Relaxed structures: Fm-3m Ar(110) on Fm-3m SrF2(110)

4 cells of Ar(110) on 3 of SrF2(110), with [1-10] along [1-1-2]; the film is strained by −3.4% and −3.4% in the plane and +4.9% along its normal. The learned potential PET-MAD placed the film on the substrate, for up to three pairs of terminations. DFT then relaxed up to 6 Å on each side of the interface, with the rest of the substrate held and the rest of the film rigid, and the same atoms of each slab alone.

The interface (Ar40F54Sr27), relaxed in r2SCAN+rVV10:
121
Lattice="4.0827 5.7739 0 -8.1655 5.7739 0 0 0 51.84" pbc="T T F"
F -6.123 4.419 6.716
F -2.04 4.419 6.716
F 2.042 4.419 6.716
F -6.123 7.128 6.723
F -2.04 7.128 6.723
F 2.042 7.128 6.723
Sr 0 0 6.851
Sr -4.083 5.774 6.851
Sr 0 5.774 6.851
Sr -2.042 2.887 8.675
Sr 2.04 2.887 8.675
Sr -2.042 8.661 8.675
F 0.001 1.447 8.763
F -4.082 4.326 8.762
F 0.001 4.326 8.762
F -4.082 7.221 8.763
F 0.001 7.221 8.763
F -4.082 10.1 8.762
Sr -0.001 0 10.8
F -2.041 1.446 10.766
F -2.041 4.326 10.764
F 2.042 4.326 10.764
Sr -4.083 5.774 10.8
Sr -0.001 5.774 10.8
F -6.124 7.22 10.766
F -2.041 7.22 10.766
F -2.041 10.1 10.764
F 0 1.444 12.821
Sr -2.041 2.887 12.821
Sr 2.041 2.887 12.821
F -4.083 4.33 12.821
F 0 4.33 12.821
F -4.083 7.217 12.821
F 0 7.217 12.821
Sr -2.041 8.661 12.821
F -4.083 10.104 12.821
Sr 0 0 14.863
F -2.041 1.444 14.863
F -6.124 4.33 14.863
F -2.041 4.33 14.863
F 2.041 4.33 14.863
Sr -4.083 5.774 14.863
Sr 0 5.774 14.863
F -6.124 7.217 14.863
F -2.041 7.217 14.863
F 0 1.444 16.904
Sr -2.041 2.887 16.904
Sr 2.041 2.887 16.904
F -4.083 4.33 16.904
F 0 4.33 16.904
F -4.083 7.217 16.904
F 0 7.217 16.904
Sr -2.041 8.661 16.904
F -4.083 10.104 16.904
Sr 0.001 0 18.925
Sr -4.082 5.774 18.925
Sr 0.001 5.774 18.923
F -2.04 1.447 18.955
F -2.041 4.327 18.955
F 2.043 4.327 18.955
F -6.123 7.221 18.956
F -2.041 7.221 18.955
F -2.04 10.101 18.956
F 0.002 1.446 20.967
F -4.081 4.33 20.969
F 0.002 4.33 20.965
F -4.081 7.219 20.969
F 0.001 7.22 20.964
F -4.082 10.103 20.967
Sr -2.04 2.888 21.056
Sr -6.122 8.661 21.057
Sr -2.04 8.662 21.056
Sr 0.002 0.001 22.887
Sr -4.081 5.775 22.89
Sr 0 5.775 22.881
F -6.122 4.409 23.017
F -2.036 4.408 23.018
F 2.041 4.409 23.017
F -6.123 7.141 23.017
F -2.039 7.142 23.016
F 2.041 7.14 23.013
Ar 3.863 5.811 26.352
Ar -4.423 5.996 26.423
Ar 1.517 3.141 26.683
Ar -1.972 8.628 26.834
Ar -2.133 3.169 27.11
Ar 0.071 6.024 28.4
Ar -6.613 5.392 29.427
Ar -4.533 8.19 29.436
Ar -3.029 4.974 30.248
Ar -0.027 2.792 30.297
Ar -1.381 8.167 31.031
Ar 2.433 5.353 31.093
Ar -2.559 2.431 33.002
Ar -6.641 5.318 33.002
Ar -0.517 5.318 33.002
Ar -4.6 8.205 33.002
Ar 0.503 2.431 34.922
Ar -3.579 5.318 34.922
Ar 2.545 5.318 34.922
Ar -1.538 8.205 34.922
Ar -2.559 2.431 36.842
Ar -6.641 5.318 36.842
Ar -0.517 5.318 36.842
Ar -4.6 8.205 36.842
Ar 0.503 2.431 38.761
Ar -3.579 5.318 38.761
Ar 2.545 5.318 38.761
Ar -1.538 8.205 38.761
Ar -2.573 2.422 40.887
Ar -6.655 5.309 40.887
Ar -0.531 5.309 40.887
Ar -4.614 8.195 40.887
Ar 0.491 2.44 42.88
Ar -3.592 5.327 42.88
Ar 2.532 5.327 42.88
Ar -1.551 8.214 42.88
Ar -2.571 2.451 44.928
Ar -6.654 5.338 44.928
Ar -0.53 5.338 44.928
Ar -4.613 8.225 44.928

The strained slab of Fm-3m Ar(110) alone (Ar40), relaxed in r2SCAN+rVV10:
40
Lattice="4.0827 5.7739 0 -8.1655 5.7739 0 0 0 32" pbc="T T F"
Ar 0.938 2.063 6.901
Ar 2.985 4.953 6.9
Ar -4.183 5.682 6.915
Ar -2.136 8.57 6.916
Ar -2.636 2.409 7.833
Ar -0.595 5.296 7.833
Ar -6.713 5.318 9.622
Ar -4.675 8.22 9.609
Ar -0.078 2.781 10.521
Ar -3.144 4.963 10.518
Ar 1.957 5.669 10.531
Ar -1.107 7.844 10.517
Ar -2.621 2.424 13.174
Ar -6.704 5.311 13.174
Ar -0.58 5.311 13.174
Ar -4.663 8.198 13.174
Ar 0.441 2.424 15.094
Ar -3.642 5.311 15.094
Ar 2.482 5.311 15.094
Ar -1.6 8.198 15.094
Ar -2.621 2.424 17.014
Ar -6.704 5.311 17.014
Ar -0.58 5.311 17.014
Ar -4.663 8.198 17.014
Ar 0.441 2.424 18.933
Ar -3.642 5.311 18.933
Ar 2.482 5.311 18.933
Ar -1.6 8.198 18.933
Ar -2.635 2.414 21.059
Ar -6.718 5.301 21.059
Ar -0.594 5.301 21.059
Ar -4.676 8.188 21.059
Ar 0.428 2.433 23.052
Ar -3.654 5.32 23.052
Ar 2.47 5.32 23.052
Ar -1.613 8.207 23.052
Ar -2.634 2.444 25.1
Ar -6.717 5.331 25.1
Ar -0.592 5.331 25.1
Ar -4.675 8.217 25.1
